Relaxed structures from a DFT study of the aqueous oxidation of the Ge-Si bond of Ge(OSiH3)2(SiH3)-SiH3 (a cluster model of SiGe under its native oxide) by HO2⁻; 3 further explicit waters, multistep oxidation

They can include metastable forms and fragments. Learned potentials proposed many of the starting structures.

The reactants' complex (1 Ge, 19 H, 7 O and 4 Si atoms, charge -1, singlet), relaxed in B3LYP-D4 in a continuum of water:
31
pbc="F F F"
Si -1.458 0.841 -1.951
O -0.231 0.185 -1.065
Ge 1.085 0.971 -0.047
Si 2.338 -0.756 1.046
O 2.228 1.454 -1.418
Si 2.469 0.832 -2.916
Si 0.353 3.058 0.865
O -1.57 -1.956 1.063
O -0.677 -2.338 -0.031
O -0.594 -3.252 3.13
O -0.842 0.431 1.821
O -3.948 -1.763 -0.011
H -2.708 0.896 -1.152
H -1.103 2.218 -2.378
H -1.678 -0.012 -3.143
H 3.618 -0.135 1.474
H 2.624 -1.82 0.052
H 1.641 -1.316 2.225
H 2.694 -0.637 -2.868
H 1.307 1.089 -3.808
H 3.668 1.484 -3.501
H -1.079 3.246 0.529
H 0.546 3.052 2.334
H 1.145 4.165 0.268
H -0.507 -1.477 -0.477
H -0.962 -2.755 2.333
H 0.274 -2.854 3.285
H -1.123 -0.504 1.544
H -0.471 0.33 2.709
H -4.012 -0.846 -0.316
H -3.026 -1.831 0.401

The products' complex (1 Ge, 19 H, 7 O and 4 Si atoms, charge -1, singlet), relaxed in B3LYP-D4 in a continuum of water:
31
pbc="F F F"
Si -2.368 1.961 1.32
O -1.003 1.75 0.435
Ge -0.032 0.258 0.047
Si 1.903 0.418 -1.344
O 0.961 0.38 1.722
Si 1.504 1.732 2.457
Si -1.946 0.975 -2.515
O -1.13 -0.078 -1.579
O -0.806 -1.25 0.74
O 2.725 -1.76 1.62
O -0.479 -2.622 -2.435
O 0.86 -3.312 0.084
H -2.133 1.686 2.761
H -3.461 1.067 0.859
H -2.797 3.372 1.163
H 3.082 0.915 -0.594
H 2.195 -0.931 -1.887
H 1.606 1.34 -2.468
H 1.93 2.769 1.476
H 0.481 2.351 3.343
H 2.683 1.387 3.298
H -3.232 1.413 -1.906
H -1.157 2.205 -2.808
H -2.266 0.324 -3.816
H -1.524 -1.5 0.136
H 2.118 -0.99 1.716
H 0.014 -2.961 -1.662
H -0.735 -1.707 -2.167
H 2.202 -2.399 1.095
H 0.218 -2.64 0.427
H 0.589 -4.153 0.482

An intermediate (1 Ge, 19 H, 7 O and 4 Si atoms, charge -1, singlet), relaxed in B3LYP-D4 in a continuum of water:
31
pbc="F F F"
Si -3.776 -0.191 -0.189
O -2.239 -0.103 -0.69
Ge -0.426 0.321 -0.021
Si -1.116 1.119 2.138
O -0.053 -1.498 -0.058
Si -1.028 -2.681 -0.665
Si -0.019 1.446 -2.099
O 1.541 0.671 0.473
O 1.848 0.251 1.83
O 3.459 -0.487 -1.021
O 2.379 -2.301 0.888
O 2.049 3.331 0.587
H -4.551 -1.118 -1.062
H -3.899 -0.692 1.211
H -4.46 1.135 -0.236
H -0.218 2.18 2.652
H -1.179 0.003 3.117
H -2.484 1.691 2.017
H -2.28 -2.874 0.106
H -0.235 -3.934 -0.54
H -1.355 -2.494 -2.1
H 1.363 1.966 -2.253
H -0.968 2.584 -2.22
H -0.29 0.486 -3.202
H 2.107 -0.694 1.693
H 4.298 -0.032 -0.852
H 2.778 0.022 -0.504
H 1.48 -2.116 0.524
H 2.97 -1.902 0.216
H 2.431 3.555 -0.274
H 1.871 2.356 0.533

An intermediate (1 Ge, 19 H, 7 O and 4 Si atoms, charge -1, singlet), relaxed in B3LYP-D4 in a continuum of water:
31
pbc="F F F"
Si -1.096 -2.077 -1.374
O -1.467 -0.908 -0.292
Ge -1.136 -0.711 1.615
Si -0.652 -3.156 2.136
O 0.703 -0.115 1.38
Si 2.146 -0.883 1.403
Si 1.548 1.025 -2.586
O 0.468 2.207 -2.042
O 1.236 3.185 -1.284
O 0.593 2.572 1.153
O -2.187 2.81 1.258
O -2.145 1.566 -1.176
H -1.663 -3.392 -0.965
H 0.372 -2.252 -1.532
H -1.666 -1.712 -2.698
H 0.349 -3.944 1.348
H -0.216 -3.281 3.563
H -1.926 -3.939 2.055
H 2.315 -1.808 0.252
H 3.234 0.13 1.353
H 2.312 -1.686 2.647
H 2.197 0.363 -1.436
H 0.666 0.104 -3.332
H 2.565 1.646 -3.464
H 0.676 1.586 1.247
H -0.375 2.74 1.246
H -2.351 2.074 1.871
H -2.251 2.384 0.363
H 0.981 2.95 -0.325
H -1.28 1.888 -1.502
H -1.948 0.64 -0.882

An intermediate (1 Ge, 19 H, 7 O and 4 Si atoms, charge -1, singlet), relaxed in B3LYP-D4 in a continuum of water:
31
pbc="F F F"
Si 1.751 -1.715 1.037
O 2.301 -0.184 1.122
Ge 1.583 1.462 0.482
Si 3.632 2.772 0.901
O 0.675 1.929 2.084
Si 0.734 1.243 3.562
Si -0.275 0.882 -1.529
O -1.368 0.292 -2.793
O -2.64 0.993 -2.739
O -1.63 -2.408 -3.062
O -3.998 -0.47 -0.931
O -2.309 -2.566 -0.421
H 2.329 -2.445 -0.125
H 2.12 -2.455 2.274
H 0.267 -1.766 0.901
H 4.209 2.537 2.259
H 3.38 4.24 0.791
H 4.712 2.459 -0.083
H 2.111 1.224 4.132
H -0.132 2.027 4.484
H 0.235 -0.161 3.56
H 0.763 -0.101 -1.926
H -1.119 0.632 -0.339
H -0.135 2.295 -1.943
H -3.168 0.44 -2.093
H -1.527 -1.423 -3.039
H -0.764 -2.745 -3.337
H -4.802 -0.871 -1.293
H -3.416 -1.236 -0.688
H -1.548 -2.271 0.105
H -1.973 -2.61 -1.351

An intermediate (1 Ge, 19 H, 7 O and 4 Si atoms, charge -1, singlet), relaxed in B3LYP-D4 in a continuum of water:
31
pbc="F F F"
Si -2.651 -1.758 0.585
O -1.405 -0.755 0.895
Ge 0.017 -0.066 -0.377
Si 0.567 -2.173 -1.367
O 1.549 0.698 -1.564
Si 1.543 1.109 -3.136
Si -1.523 1.674 -0.948
O 0.831 -0.712 3.524
O 0.47 0.496 4.232
O 3.625 0.883 0.047
O 1.033 0.306 1.107
O -1.883 0.839 2.991
H -2.834 -1.965 -0.88
H -2.457 -3.1 1.203
H -3.919 -1.194 1.124
H -0.264 -3.303 -0.875
H 0.429 -2.088 -2.844
H 1.99 -2.452 -1.039
H 2.609 0.387 -3.888
H 0.242 0.776 -3.785
H 1.774 2.569 -3.334
H -1.831 2.422 0.3
H -1.005 2.629 -1.961
H -2.783 1.072 -1.457
H 1.961 0.516 0.873
H 4.145 0.067 -0.006
H 2.954 0.813 -0.689
H -1.989 1.735 2.638
H 0.944 -0.383 2.581
H -1.702 0.269 2.191
H -0.439 0.689 3.862
